Relaxed structures from a DFT study of the 180° domain wall on (11-20) in wurtzite Al0.500Mg0.250Ti0.250N

They can include metastable forms and reference structures, such as a clean host or a free molecule. Learned potentials proposed many of the starting structures, and made any amorphous part.

The alloy with the wall at one place (60 Al, 30 Mg, 120 N and 30 Ti atoms), relaxed in r2SCAN+rVV10:
240
Lattice="9.9933 0 -0.0069 0 11.1879 -0.0007 -0.0171 2.7945 24.3002" pbc="T T T"
Ti 9.781 3.04 0.827
N 7.765 3.074 0.769
Al 7.235 4.887 0.784
N 5.327 4.988 0.847
N 7.679 8.52 0.795
N 2.774 8.715 0.778
Mg 9.85 8.706 0.842
N 5.265 10.383 0.833
Mg 7.291 10.547 0.815
N 0.323 10.629 0.849
N 2.72 3.069 0.884
Ti 4.7 3.115 0.888
N 0.301 4.863 0.931
Al 2.193 4.903 0.873
Al 4.775 8.693 0.894
Al 2.261 10.571 0.859
N 0.291 2.062 2.342
N 2.714 0.289 2.44
Al 2.185 2.055 2.446
Ti 7.281 2.106 2.443
N 2.862 5.737 2.424
N 7.783 5.736 2.397
Al 9.758 5.825 2.431
Al 4.727 5.883 2.396
N 0.062 7.588 2.442
Ti 7.41 7.698 2.442
Mg 4.758 11.386 2.433
N 5.362 2.219 2.493
Mg 2.118 7.714 2.463
N 5.323 7.674 2.467
Al 9.785 11.423 2.454
N 7.848 0.314 2.603
N 2.785 2.988 4.034
N 7.735 3.121 3.992
Ti 2.257 4.877 4.022
N 5.256 4.868 3.996
Ti 7.235 4.893 4.047
N 0.42 4.957 3.966
Al 4.766 8.729 4.009
Al 2.209 10.585 4.023
Al 4.705 2.977 4.095
Mg 9.817 3.007 4.082
N 7.664 8.649 4.075
Mg 9.78 8.702 4.064
N 2.87 8.767 4.12
Al 7.229 10.522 4.136
N 0.354 10.636 4.055
N 5.359 10.477 4.172
N 5.257 7.715 5.634
Al 7.202 7.736 5.628
N 2.833 11.475 5.63
Al 4.735 11.464 5.613
Al 9.772 11.468 5.642
N 0.37 2.019 5.69
Al 2.195 2.105 5.704
N 5.18 2.11 5.665
Mg 7.268 2.059 5.715
N 2.879 5.777 5.707
Ti 4.826 5.81 5.668
N 7.617 5.885 5.667
Mg 9.791 5.874 5.696
N 0.546 7.755 5.695
Ti 2.324 7.752 5.66
N 7.887 11.304 5.696
Al 4.694 3.036 7.226
N 5.338 4.86 7.181
N 7.656 8.629 7.222
N 5.34 10.498 7.164
Al 7.268 10.521 7.23
Mg 9.797 3.046 7.31
N 2.786 3.089 7.293
Al 2.154 4.894 7.346
Al 7.259 4.919 7.296
Ti 4.853 8.709 7.291
Mg 9.8 8.671 7.309
N 0.381 10.619 7.305
Ti 2.267 10.585 7.281
N 7.72 3.149 7.373
N 0.327 5.004 7.413
N 2.893 8.641 7.368
N 2.787 11.55 8.763
Al 2.146 2.112 8.852
Ti 7.337 2.179 8.888
N 5.347 2.271 8.856
N 2.721 5.878 8.866
Mg 4.752 5.879 8.877
N 7.782 5.869 8.899
Al 9.797 5.892 8.913
Ti 7.336 7.747 8.869
N 5.427 7.847 8.923
N 7.769 11.368 8.857
Al 9.769 11.436 8.922
Mg 4.807 11.463 8.897
N 0.312 1.994 8.962
Al 2.189 7.706 8.97
N 0.281 7.709 9.054
N 7.7 3.177 10.429
N 2.91 8.605 10.39
N 2.826 2.996 10.509
Ti 4.812 3.092 10.497
Mg 9.781 3.069 10.532
Ti 2.245 4.944 10.493
Al 7.227 4.939 10.498
Al 4.72 8.659 10.51
N 7.807 8.676 10.503
N 0.199 10.483 10.524
Mg 2.262 10.518 10.485
Al 7.272 10.542 10.51
N 5.341 4.919 10.571
N 0.339 5.077 10.554
Al 9.773 8.681 10.557
N 5.36 10.431 10.629
N 2.852 5.824 11.986
N 5.377 7.647 12.042
N 7.777 11.401 12.023
Al 9.669 11.447 12.038
Al 2.214 2.054 12.147
N 5.273 2.146 12.109
Al 4.725 5.841 12.073
N 7.783 5.816 12.113
Al 9.774 5.88 12.131
Mg 2.266 7.735 12.059
Ti 7.391 7.67 12.112
Ti 4.852 11.469 12.146
N 0.303 2.008 12.204
Mg 7.481 2.158 12.152
N 0.042 7.757 12.213
N 2.944 11.502 12.205
N 4.937 4.895 13.65
N 9.838 4.825 13.672
N 9.941 10.541 13.741
N 2.353 2.946 13.798
Al 0.431 3.044 13.758
Ti 5.36 3.133 13.799
Mg 2.785 4.922 13.824
Al 7.944 4.885 13.839
N 7.214 8.573 13.824
Al 0.457 8.739 13.763
Ti 5.245 8.665 13.776
N 2.383 8.758 13.85
Al 2.867 10.554 13.835
Mg 7.788 10.56 13.807
N 4.887 10.583 13.919
N 7.274 3.151 13.962
N 9.753 2.107 15.277
N 4.788 7.835 15.303
N 9.774 7.882 15.322
Ti 0.373 11.508 15.308
Al 2.912 2.174 15.373
Mg 0.413 5.85 15.392
Mg 5.286 5.862 15.386
N 7.442 5.86 15.411
Ti 7.859 7.697 15.422
Al 2.873 7.774 15.397
N 2.346 11.514 15.387
N 4.829 2.164 15.458
Al 7.874 2.21 15.464
N 2.462 5.988 15.531
Al 5.386 11.546 15.495
N 7.281 11.584 15.53
N 2.246 8.818 16.905
N 9.734 10.547 16.912
Mg 0.345 3.124 17.035
N 2.44 3.087 16.956
Al 5.402 3.088 17.043
Al 7.942 4.937 17.031
Al 2.897 4.958 17.004
Ti 0.349 8.686 16.998
Al 2.941 10.599 16.979
Ti 7.807 10.576 17.041
N 4.836 10.679 17.038
N 7.322 3.101 17.063
N 4.808 4.851 17.086
N 9.751 5.035 17.088
Mg 5.326 8.698 17.058
N 7.469 8.652 17.069
N 2.415 11.566 18.479
Ti 2.841 2.172 18.58
N 4.829 2.167 18.611
Al 7.936 2.187 18.644
Al 0.364 5.822 18.608
Ti 5.333 5.852 18.624
N 7.336 5.912 18.63
N 4.809 7.571 18.608
N 9.871 7.724 18.633
Mg 0.372 11.517 18.647
Al 5.357 11.53 18.627
N 9.763 2.204 18.732
N 2.266 5.69 18.66
Mg 2.773 7.721 18.676
Al 7.931 7.754 18.714
N 7.328 11.513 18.661
Al 5.362 3.035 20.217
Al 0.328 3.077 20.229
N 7.267 3.051 20.23
N 4.777 4.823 20.211
N 9.751 4.88 20.16
N 7.393 8.694 20.221
Mg 2.844 10.521 20.222
Al 7.877 10.498 20.231
N 4.916 10.699 20.227
N 2.259 3.047 20.308
Ti 2.849 4.928 20.291
Ti 7.864 4.936 20.259
Al 0.416 8.643 20.334
Mg 5.322 8.658 20.267
N 9.789 10.484 20.294
N 2.259 8.618 20.402
N 4.719 13.307 21.715
N 7.411 5.889 21.843
Al 7.91 7.749 21.789
N 9.721 7.768 21.757
Ti 0.321 11.504 21.819
Ti 5.316 11.509 21.824
N 7.308 11.536 21.792
N 9.792 13.397 21.846
Mg 0.36 5.911 21.855
N 2.451 5.866 21.914
Mg 5.309 5.918 21.926
Al 2.91 7.763 21.909
Al 2.843 13.374 21.922
Al 7.875 13.402 21.864
N 4.749 7.819 21.983
N 2.261 11.564 21.966
N 7.391 3.149 23.332
N 9.698 10.589 23.319
Al 7.897 4.883 23.375
Mg 0.274 8.639 23.43
N 7.312 8.622 23.44
Al 5.325 8.66 23.445
Ti 7.812 10.5 23.431
Al 0.342 3.09 23.504
N 2.305 3.118 23.456
Mg 5.321 3.055 23.484
Al 2.853 4.909 23.488
N 9.82 4.875 23.508
Ti 2.834 10.5 23.507
N 4.839 10.5 23.498
N 4.759 4.988 23.64
N 2.395 8.649 23.576

The alloy with the wall at one place (60 Al, 30 Mg, 120 N and 30 Ti atoms), relaxed in r2SCAN+rVV10:
240
Lattice="9.9933 0 0.0081 0 11.1879 -0.0091 0.0194 2.7763 24.3017" pbc="T T T"
N 0.095 4.874 0.685
N 5.364 4.889 0.73
Ti 4.861 3.084 0.835
Al 9.67 3.089 0.808
N 7.834 8.581 0.843
Ti 4.772 8.72 0.831
Al 9.779 8.683 0.822
N 0.276 10.485 0.79
Mg 7.379 10.574 0.836
N 2.962 2.985 0.863
Mg 2.214 4.909 0.897
Al 7.346 4.895 0.862
N 2.852 8.752 0.941
Al 2.284 10.553 0.868
N 5.233 10.582 0.912
N 7.72 3.095 0.979
N 0.399 2.149 2.325
N 2.795 0.319 2.442
Ti 9.809 0.362 2.387
Al 2.282 2.157 2.404
Mg 9.813 5.845 2.428
Mg 4.745 5.877 2.438
N 5.422 7.839 2.364
N 0.281 7.861 2.386
Al 4.702 0.329 2.468
N 7.879 0.424 2.546
N 5.309 2.133 2.51
Al 7.231 2.236 2.53
N 7.657 5.861 2.481
N 2.718 5.988 2.548
Ti 7.293 7.712 2.475
Al 2.227 7.76 2.468
N 2.818 3.118 3.982
Al 2.195 5.001 4.028
N 2.566 8.772 3.993
N 0.316 10.601 3.961
Al 2.251 10.578 4.008
N 5.365 10.692 4.044
Al 4.739 3.085 4.071
N 7.712 3.083 4.12
Mg 9.788 3.135 4.084
N 5.355 4.846 4.124
Al 7.245 4.896 4.073
Mg 4.65 8.706 4.089
N 7.865 8.706 4.12
Ti 9.952 8.685 4.072
Ti 7.269 10.604 4.088
N 0.363 5.04 4.162
N 2.853 11.53 5.524
N 5.422 7.607 5.63
Al 4.755 11.531 5.641
Ti 2.318 2.176 5.661
N 5.244 2.176 5.665
Al 7.175 2.178 5.652
N 2.896 5.722 5.698
Ti 4.83 5.833 5.658
N 7.807 5.874 5.667
Al 9.758 5.869 5.654
N 0.137 7.732 5.697
Mg 2.265 7.748 5.737
Al 7.289 7.739 5.727
N 7.677 11.52 5.691
Mg 9.76 11.522 5.706
N 0.49 2.202 5.787
N 7.866 3.022 7.238
N 5.402 4.821 7.245
N 0.323 4.881 7.191
N 5.326 10.682 7.229
Al 4.774 3.043 7.269
Al 9.796 3.078 7.282
Ti 2.236 4.941 7.324
Ti 7.316 4.925 7.294
Mg 4.766 8.642 7.331
N 7.765 8.696 7.307
Al 9.726 8.656 7.346
Mg 2.277 10.489 7.264
Al 7.23 10.527 7.257
N 2.867 3.068 7.383
N 2.796 8.607 7.418
N 0.179 10.5 7.369
N 5.405 2.111 8.75
N 0.323 7.759 8.795
N 0.335 2.217 8.891
Al 7.277 2.185 8.861
Mg 4.767 5.934 8.937
N 7.684 5.897 8.881
Mg 9.786 5.885 8.925
Al 2.167 7.738 8.859
Al 7.21 7.76 8.923
Ti 4.819 11.502 8.867
N 7.745 11.479 8.88
Ti 9.759 11.496 8.865
Al 2.249 2.211 9.012
N 2.67 5.836 8.951
N 5.398 7.817 9.049
N 2.908 11.62 8.957
N 7.808 3.164 10.33
Al 7.224 4.914 10.432
N 0.378 10.61 10.369
Mg 4.853 3.039 10.514
N 2.75 3.089 10.547
Al 2.258 4.854 10.514
Al 4.709 8.636 10.484
Mg 9.902 8.65 10.483
Ti 7.258 10.442 10.512
Ti 2.301 10.545 10.498
N 5.273 10.472 10.537
Al 9.729 3.092 10.559
N 0.322 4.871 10.593
N 5.331 4.976 10.627
N 2.748 8.606 10.555
N 7.758 8.644 10.556
N 7.408 5.874 12.126
N 2.454 11.474 12.072
N 4.855 1.96 12.195
Al 2.964 2.11 12.164
Mg 7.791 2.181 12.173
N 9.866 2.255 12.181
Ti 0.412 5.819 12.199
N 2.401 5.828 12.203
Ti 5.411 5.905 12.189
Al 2.875 7.667 12.189
Al 7.976 7.681 12.154
N 4.807 7.781 12.203
N 7.34 11.341 12.157
Al 5.346 11.429 12.238
Mg 0.328 11.54 12.193
N 9.847 7.641 12.27
N 9.827 4.83 13.717
N 7.321 8.554 13.723
Al 5.424 8.661 13.736
N 9.709 10.349 13.749
Al 0.433 2.998 13.756
N 2.4 3.045 13.784
Mg 5.357 3.004 13.812
Al 2.962 4.854 13.772
Ti 7.907 4.867 13.799
N 4.849 5.01 13.786
N 2.283 8.501 13.771
Al 0.375 8.602 13.779
Mg 2.936 10.492 13.77
N 5.031 10.465 13.823
Ti 7.871 10.47 13.786
N 7.395 3.128 13.955
N 7.285 5.888 15.336
Ti 2.913 7.644 15.349
N 4.909 7.685 15.333
N 9.721 7.717 15.307
Al 2.951 2.136 15.394
N 9.857 2.238 15.387
Mg 0.425 5.787 15.434
N 2.539 5.803 15.382
Al 5.381 5.784 15.405
Ti 7.898 7.69 15.399
Mg 0.349 11.465 15.403
Al 5.436 11.495 15.362
N 7.366 11.455 15.426
N 4.814 2.044 15.515
Al 7.988 2.154 15.468
N 2.438 11.501 15.484
N 7.307 2.89 17.05
Al 5.454 3.021 16.963
Al 0.405 3.095 16.983
N 2.381 3.083 16.966
N 9.945 4.825 17.04
Al 2.922 4.918 17.048
N 4.888 4.876 16.995
N 2.505 8.574 16.974
Ti 5.361 8.626 17.002
Ti 2.809 10.519 16.976
N 4.842 10.51 16.972
Al 8.006 10.548 17.007
N 9.803 10.507 17.045
Mg 7.966 4.851 17.053
Mg 0.337 8.619 17.059
N 7.309 8.674 17.067
N 4.755 2.131 18.541
N 4.834 7.66 18.499
Al 8.015 2.146 18.59
Ti 2.812 2.178 18.6
N 9.908 2.211 18.632
Al 5.424 5.833 18.57
N 2.52 5.859 18.632
Al 2.913 7.659 18.614
N 2.529 11.429 18.642
Ti 5.316 11.502 18.622
N 7.3 11.463 18.593
Mg 0.418 5.827 18.656
N 7.302 5.943 18.696
Al 7.989 7.699 18.702
Mg 0.387 11.442 18.651
N 9.81 7.755 18.776
N 2.33 3.186 20.141
N 7.458 2.979 20.202
Al 0.383 3.067 20.225
Ti 7.888 4.894 20.23
Al 2.964 4.962 20.203
N 4.884 5.032 20.205
Al 0.396 8.643 20.248
N 2.391 8.67 20.152
Mg 5.381 8.654 20.217
Ti 7.905 10.489 20.228
Mg 5.405 3.034 20.269
N 9.716 4.81 20.333
N 7.422 8.665 20.273
Al 2.925 10.512 20.274
N 4.86 10.649 20.259
N 9.765 10.467 20.379
N 2.27 11.365 21.727
Ti 5.356 5.904 21.824
N 7.271 5.983 21.793
Al 8.016 7.729 21.829
N 7.37 11.46 21.846
Al 7.993 13.318 21.804
Mg 0.405 5.826 21.947
N 2.552 5.792 21.879
Ti 2.85 7.707 21.86
N 9.872 7.809 21.852
Al 0.452 11.44 21.851
Al 5.429 11.444 21.886
Mg 2.838 13.286 21.859
N 9.903 13.284 21.88
N 4.804 7.75 21.958
N 4.887 13.192 21.954
N 7.269 2.947 23.296
Ti 5.409 2.975 23.432
Al 0.48 3.084 23.447
N 4.912 4.878 23.42
Al 0.401 8.586 23.441
N 2.309 8.566 23.365
N 7.41 8.602 23.444
Mg 2.844 10.49 23.418
Al 2.875 4.854 23.497
Mg 7.863 4.875 23.465
Al 5.462 8.649 23.469
N 5.073 10.479 23.464
Ti 7.896 10.453 23.453
N 9.853 10.488 23.468
N 2.396 3.085 23.588
N 9.916 4.803 23.61

The alloy with the wall at one place (60 Al, 30 Mg, 120 N and 30 Ti atoms), relaxed in r2SCAN+rVV10:
240
Lattice="9.9933 0 0 0 11.1879 0 0.0391 2.7564 24.3039" pbc="T T T"
N 0.1 4.873 0.683
N 5.37 4.889 0.728
Ti 4.866 3.084 0.831
Al 9.675 3.089 0.798
N 7.84 8.582 0.841
Ti 4.777 8.719 0.829
Al 9.785 8.681 0.814
N 0.282 10.483 0.788
Mg 7.384 10.574 0.83
N 2.967 2.985 0.861
Mg 2.22 4.909 0.895
Al 7.351 4.895 0.86
N 2.857 8.752 0.941
Al 2.289 10.552 0.865
N 5.238 10.58 0.907
N 7.726 3.095 0.976
N 0.405 2.148 2.324
N 2.801 0.318 2.44
Ti 9.817 0.36 2.375
Al 2.288 2.156 2.4
Mg 9.819 5.843 2.417
Mg 4.754 5.876 2.437
N 5.429 7.838 2.362
N 0.29 7.859 2.384
Al 4.708 0.328 2.461
N 7.888 0.423 2.538
N 5.317 2.132 2.504
Al 7.239 2.236 2.526
N 7.664 5.86 2.48
N 2.728 5.986 2.546
Ti 7.299 7.711 2.472
Al 2.235 7.759 2.468
N 2.826 3.116 3.979
Al 2.205 5.002 4.027
N 2.576 8.769 3.994
N 0.325 10.596 3.957
Al 2.259 10.575 4.006
N 5.374 10.692 4.031
Al 4.749 3.085 4.063
N 7.724 3.081 4.116
Mg 9.798 3.134 4.075
N 5.366 4.844 4.121
Al 7.256 4.895 4.075
Mg 4.66 8.706 4.088
N 7.875 8.703 4.115
Ti 9.963 8.68 4.063
Ti 7.279 10.601 4.076
N 0.373 5.039 4.158
N 2.857 11.527 5.524
Al 7.191 2.175 5.647
Al 9.767 5.868 5.641
N 5.43 7.606 5.628
Al 4.761 11.53 5.624
Ti 2.324 2.173 5.653
N 5.259 2.174 5.652
N 2.909 5.719 5.696
Ti 4.843 5.833 5.655
N 7.817 5.87 5.669
N 0.15 7.731 5.7
Mg 2.276 7.745 5.739
Al 7.298 7.733 5.719
N 7.694 11.517 5.676
Mg 9.78 11.512 5.695
N 0.497 2.196 5.789
N 7.886 3.021 7.242
Al 4.779 3.051 7.246
N 5.411 4.823 7.247
N 0.351 4.871 7.173
Al 7.224 10.513 7.227
N 5.329 10.658 7.191
Al 9.815 3.077 7.281
Ti 2.257 4.937 7.327
Ti 7.334 4.92 7.309
Mg 4.76 8.629 7.342
N 7.785 8.697 7.291
Al 9.733 8.664 7.339
Mg 2.295 10.486 7.286
N 2.882 3.062 7.377
N 2.791 8.598 7.427
N 0.196 10.502 7.385
N 5.359 2.115 8.721
Al 7.252 2.201 8.846
N 0.282 7.793 8.82
Ti 4.895 11.503 8.83
N 7.69 11.505 8.818
Ti 9.704 11.537 8.82
N 0.37 2.203 8.889
Mg 4.819 5.933 8.923
N 7.742 5.872 8.878
Mg 9.92 5.89 8.89
Al 7.276 7.721 8.881
Al 2.156 7.752 8.875
Al 2.307 2.17 8.971
N 2.617 5.844 8.959
N 5.443 7.784 9.01
N 2.951 11.59 8.972
N 7.427 3.126 10.394
Al 7.932 4.862 10.488
N 9.642 10.612 10.454
N 2.373 3.098 10.599
Mg 5.356 3.053 10.603
Al 2.87 4.899 10.591
N 9.84 4.863 10.645
N 2.417 8.622 10.613
Al 5.411 8.623 10.588
N 7.421 8.62 10.638
Mg 0.249 8.667 10.572
Ti 2.932 10.467 10.585
N 4.964 10.474 10.597
Ti 7.767 10.508 10.567
Al 0.42 3.07 10.655
N 4.735 4.976 10.712
Mg 7.935 2.194 12.13
N 7.334 5.828 12.073
N 2.43 11.446 12.052
N 4.784 1.968 12.175
Al 2.935 2.108 12.16
N 9.962 2.222 12.198
Ti 0.389 5.809 12.172
N 2.351 5.833 12.204
Ti 5.36 5.867 12.162
Al 2.881 7.69 12.152
Al 7.927 7.651 12.16
N 4.81 7.779 12.196
Al 5.365 11.447 12.232
N 7.298 11.38 12.183
Mg 0.372 11.48 12.167
N 9.779 7.616 12.273
N 9.81 4.83 13.7
N 7.303 8.548 13.735
N 9.691 10.339 13.739
Al 0.445 2.999 13.791
Mg 5.35 2.994 13.796
N 2.4 3.051 13.8
Al 2.942 4.861 13.785
Ti 7.883 4.856 13.78
N 4.832 5.018 13.79
N 2.273 8.492 13.765
Al 0.354 8.588 13.781
Al 5.409 8.661 13.752
Mg 2.928 10.492 13.783
N 5.026 10.471 13.829
Ti 7.849 10.478 13.794
N 7.403 3.111 13.931
N 7.277 5.878 15.325
Ti 2.898 7.644 15.348
N 4.895 7.682 15.339
N 9.71 7.713 15.306
Al 2.953 2.139 15.4
N 9.848 2.236 15.393
Mg 0.408 5.784 15.429
N 2.522 5.805 15.389
Al 5.375 5.786 15.405
Ti 7.887 7.684 15.401
Mg 0.339 11.462 15.399
Al 5.429 11.495 15.368
N 7.359 11.456 15.436
N 4.815 2.047 15.512
Al 7.979 2.153 15.466
N 2.43 11.506 15.487
N 7.302 2.893 17.048
Al 5.45 3.024 16.963
Al 0.4 3.095 16.991
N 2.378 3.083 16.971
N 9.941 4.825 17.033
N 4.881 4.878 16.995
Mg 7.962 4.851 17.049
N 2.498 8.578 16.976
Ti 5.352 8.627 17.005
Ti 2.8 10.521 16.979
N 4.834 10.511 16.977
Al 8.003 10.545 17.01
N 9.8 10.507 17.038
Al 2.914 4.92 17.051
Mg 0.332 8.618 17.06
N 7.3 8.673 17.069
N 4.753 2.131 18.541
N 4.829 7.661 18.501
Al 8.011 2.147 18.588
Ti 2.81 2.178 18.603
N 9.904 2.211 18.628
Al 5.421 5.833 18.569
N 2.515 5.86 18.635
Al 2.908 7.661 18.615
N 2.523 11.43 18.645
Ti 5.314 11.503 18.624
N 7.297 11.464 18.595
Mg 0.414 5.828 18.656
N 7.299 5.943 18.693
Al 7.985 7.7 18.702
Mg 0.383 11.443 18.652
N 9.806 7.755 18.77
N 2.328 3.188 20.142
N 7.456 2.98 20.201
Al 0.382 3.068 20.227
Ti 7.886 4.894 20.227
Al 2.962 4.963 20.203
N 4.882 5.032 20.204
Al 0.395 8.643 20.249
N 2.389 8.671 20.153
Mg 5.38 8.655 20.217
Ti 7.905 10.489 20.228
Mg 5.404 3.035 20.267
N 9.715 4.81 20.325
N 7.42 8.665 20.274
Al 2.924 10.513 20.275
N 4.859 10.649 20.259
N 9.764 10.467 20.372
N 2.271 11.366 21.728
Ti 5.356 5.904 21.822
N 7.272 5.984 21.792
Al 8.017 7.729 21.829
N 9.873 7.809 21.844
N 7.371 11.461 21.846
Al 7.994 13.318 21.802
Mg 0.407 5.827 21.946
N 2.552 5.793 21.879
Ti 2.851 7.707 21.859
Al 0.453 11.441 21.851
Al 5.43 11.444 21.885
Mg 2.84 13.286 21.858
N 9.903 13.283 21.872
N 4.805 7.751 21.958
N 4.889 13.192 21.952
N 7.272 2.949 23.293
Ti 5.412 2.976 23.429
Al 0.484 3.083 23.445
N 4.914 4.878 23.417
Al 0.404 8.585 23.441
N 2.312 8.567 23.365
N 7.414 8.602 23.443
Mg 2.847 10.49 23.418
Al 2.878 4.854 23.496
Mg 7.868 4.875 23.463
Al 5.466 8.649 23.468
N 5.076 10.479 23.463
Ti 7.9 10.453 23.451
N 9.857 10.487 23.459
N 2.4 3.085 23.587
N 9.92 4.802 23.601

The alloy with the wall at one place (60 Al, 30 Mg, 120 N and 30 Ti atoms), relaxed in r2SCAN+rVV10:
240
Lattice="9.9933 0 0 0 11.1879 0 0.0391 2.7564 24.3039" pbc="T T T"
N 0.102 4.872 0.69
N 5.373 4.887 0.733
Ti 4.87 3.082 0.839
Al 9.677 3.087 0.804
N 7.841 8.581 0.848
Ti 4.781 8.719 0.835
Al 9.786 8.682 0.82
N 0.284 10.484 0.796
Mg 7.388 10.574 0.841
N 2.971 2.984 0.868
Mg 2.222 4.908 0.901
Al 7.355 4.894 0.865
N 2.861 8.752 0.948
Al 2.293 10.553 0.873
N 5.242 10.581 0.918
N 7.728 3.093 0.985
N 0.408 2.147 2.33
N 2.805 0.318 2.447
Ti 9.819 0.36 2.385
Al 2.292 2.156 2.407
Mg 9.822 5.845 2.423
Mg 4.755 5.876 2.441
N 5.432 7.838 2.369
N 0.291 7.861 2.393
Al 4.712 0.328 2.474
N 5.32 2.131 2.515
Al 7.241 2.235 2.537
N 7.667 5.86 2.483
Ti 7.302 7.712 2.479
Al 2.237 7.76 2.474
N 7.889 0.423 2.553
N 2.728 5.987 2.551
N 2.83 3.118 3.985
Al 2.207 5.002 4.031
N 2.577 8.771 4
N 0.327 10.599 3.969
Al 2.262 10.577 4.013
N 5.378 10.691 4.049
Al 4.752 3.085 4.076
N 7.723 3.081 4.128
Mg 9.799 3.135 4.079
N 5.366 4.846 4.127
Al 7.256 4.896 4.076
Mg 4.661 8.706 4.092
N 7.878 8.706 4.123
Ti 9.964 8.683 4.072
Ti 7.282 10.603 4.096
N 0.375 5.039 4.164
N 2.867 11.529 5.527
Al 9.77 5.868 5.648
N 5.432 7.61 5.636
Al 4.771 11.53 5.648
Ti 2.331 2.176 5.659
N 5.259 2.174 5.668
Al 7.189 2.175 5.662
N 2.906 5.725 5.7
Ti 4.84 5.835 5.659
N 7.82 5.876 5.666
N 0.151 7.731 5.709
Mg 2.277 7.75 5.745
Al 7.3 7.739 5.729
N 7.691 11.517 5.701
Mg 9.771 11.521 5.705
N 0.502 2.2 5.788
N 5.41 4.82 7.241
N 0.339 4.875 7.192
N 5.341 10.684 7.238
Al 4.794 3.041 7.273
N 7.878 3.017 7.253
Al 9.805 3.072 7.276
Ti 2.253 4.942 7.327
Ti 7.327 4.921 7.291
Mg 4.767 8.643 7.338
N 7.783 8.695 7.306
Mg 2.292 10.496 7.266
Al 7.244 10.525 7.27
N 2.885 3.067 7.377
N 2.793 8.614 7.43
Al 9.744 8.651 7.352
N 0.191 10.503 7.383
N 5.421 2.128 8.766
N 0.329 7.772 8.831
N 0.35 2.195 8.885
Al 7.299 2.189 8.888
Mg 4.798 5.911 8.942
N 7.691 5.883 8.873
Mg 9.8 5.885 8.902
Al 2.18 7.74 8.873
Al 7.211 7.756 8.904
Ti 4.846 11.513 8.875
N 7.761 11.473 8.899
Ti 9.784 11.481 8.874
Al 2.264 2.208 8.984
N 2.68 5.842 8.95
N 5.399 7.805 9.042
N 2.931 11.618 8.952
N 7.891 3.143 10.366
N 0.485 10.595 10.383
N 2.723 3.105 10.526
Al 2.236 4.888 10.53
Al 7.251 4.9 10.458
Al 4.739 8.606 10.509
N 7.745 8.651 10.538
Mg 9.814 8.653 10.508
Ti 2.368 10.528 10.494
Ti 7.235 10.471 10.546
Mg 4.775 3.026 10.563
Al 9.769 3.076 10.559
N 0.351 4.871 10.596
N 2.821 8.589 10.592
N 5.249 10.475 10.564
N 5.401 4.961 10.652
N 7.804 5.883 12.031
Al 7.234 7.69 12.049
N 2.763 11.512 12.049
N 5.281 1.962 12.118
Mg 7.3 2.117 12.084
N 0.344 2.241 12.126
Al 2.269 2.185 12.1
N 2.806 5.817 12.131
Ti 4.795 5.875 12.122
Ti 9.782 5.851 12.085
Al 2.247 7.638 12.117
N 5.304 7.763 12.138
N 7.806 11.297 12.086
Mg 9.965 11.481 12.13
N 0.353 7.651 12.204
Al 4.745 11.473 12.175
N 9.742 4.832 13.687
N 7.344 8.582 13.742
Al 0.39 3.046 13.814
Mg 5.32 2.975 13.797
N 2.382 3.076 13.83
Al 2.968 4.845 13.819
Ti 7.794 4.841 13.801
N 4.902 4.995 13.814
N 2.35 8.494 13.804
Al 0.402 8.587 13.825
Al 5.405 8.705 13.766
N 9.805 10.332 13.805
Mg 2.834 10.482 13.825
N 4.961 10.485 13.793
Ti 7.947 10.456 13.779
N 7.427 3.078 13.93
N 4.922 7.688 15.339
N 9.723 7.696 15.303
Al 5.435 11.493 15.319
Al 2.95 2.14 15.41
N 9.837 2.237 15.396
Mg 0.407 5.772 15.402
N 2.528 5.797 15.385
Al 5.387 5.79 15.425
N 7.278 5.885 15.354
Ti 2.932 7.639 15.364
Ti 7.897 7.686 15.389
N 7.363 11.442 15.409
Mg 0.354 11.476 15.444
N 4.809 2.041 15.514
Al 7.969 2.133 15.467
N 2.425 11.517 15.519
N 7.301 2.887 17.049
Al 5.449 3.02 16.963
Al 0.401 3.096 16.996
N 2.378 3.083 16.979
N 9.954 4.828 17.025
N 4.88 4.876 17.004
N 2.507 8.58 16.984
Ti 5.37 8.628 17.011
Ti 2.823 10.519 16.992
N 4.851 10.511 16.966
Al 7.995 10.544 17.004
Mg 7.973 4.846 17.057
Al 2.912 4.918 17.057
Mg 0.337 8.617 17.061
N 7.315 8.666 17.068
N 9.788 10.502 17.056
N 4.755 2.13 18.544
N 4.837 7.66 18.504
Al 8.011 2.143 18.591
Ti 2.813 2.175 18.609
N 9.906 2.209 18.631
Al 5.426 5.831 18.576
N 2.52 5.861 18.64
Al 2.915 7.661 18.62
Ti 5.319 11.501 18.622
N 7.297 11.463 18.596
Mg 0.419 5.827 18.655
N 7.305 5.939 18.7
Al 7.994 7.697 18.704
Mg 0.387 11.439 18.661
N 2.531 11.426 18.654
N 9.813 7.753 18.774
N 2.332 3.186 20.148
N 7.46 2.977 20.206
Al 0.385 3.066 20.231
Ti 7.891 4.892 20.234
Al 2.966 4.962 20.208
N 4.886 5.031 20.211
N 2.395 8.669 20.16
Mg 5.386 8.653 20.222
Ti 7.908 10.487 20.23
Mg 5.408 3.033 20.272
N 9.72 4.809 20.327
Al 0.399 8.641 20.253
N 7.426 8.663 20.277
Al 2.931 10.511 20.283
N 4.865 10.648 20.262
N 9.768 10.465 20.38
N 2.276 11.365 21.735
Ti 5.36 5.903 21.829
N 7.276 5.982 21.798
Al 8.022 7.728 21.833
N 9.877 7.808 21.85
N 7.375 11.458 21.85
Al 7.998 13.316 21.808
N 2.556 5.791 21.885
Ti 2.855 7.706 21.866
Al 0.457 11.439 21.857
Al 5.434 11.443 21.889
Mg 2.844 13.285 21.864
N 9.907 13.282 21.878
Mg 0.41 5.825 21.95
N 4.809 7.749 21.963
N 4.893 13.191 21.959
N 7.276 2.946 23.3
Ti 5.416 2.974 23.436
N 4.919 4.876 23.425
Al 0.407 8.584 23.446
N 2.315 8.566 23.371
N 7.418 8.601 23.448
Mg 2.851 10.489 23.425
Al 0.487 3.083 23.452
Al 2.882 4.853 23.502
Mg 7.87 4.874 23.47
Al 5.47 8.648 23.474
N 5.081 10.479 23.469
Ti 7.902 10.453 23.456
N 9.86 10.486 23.466
N 2.402 3.084 23.594
N 9.922 4.801 23.606
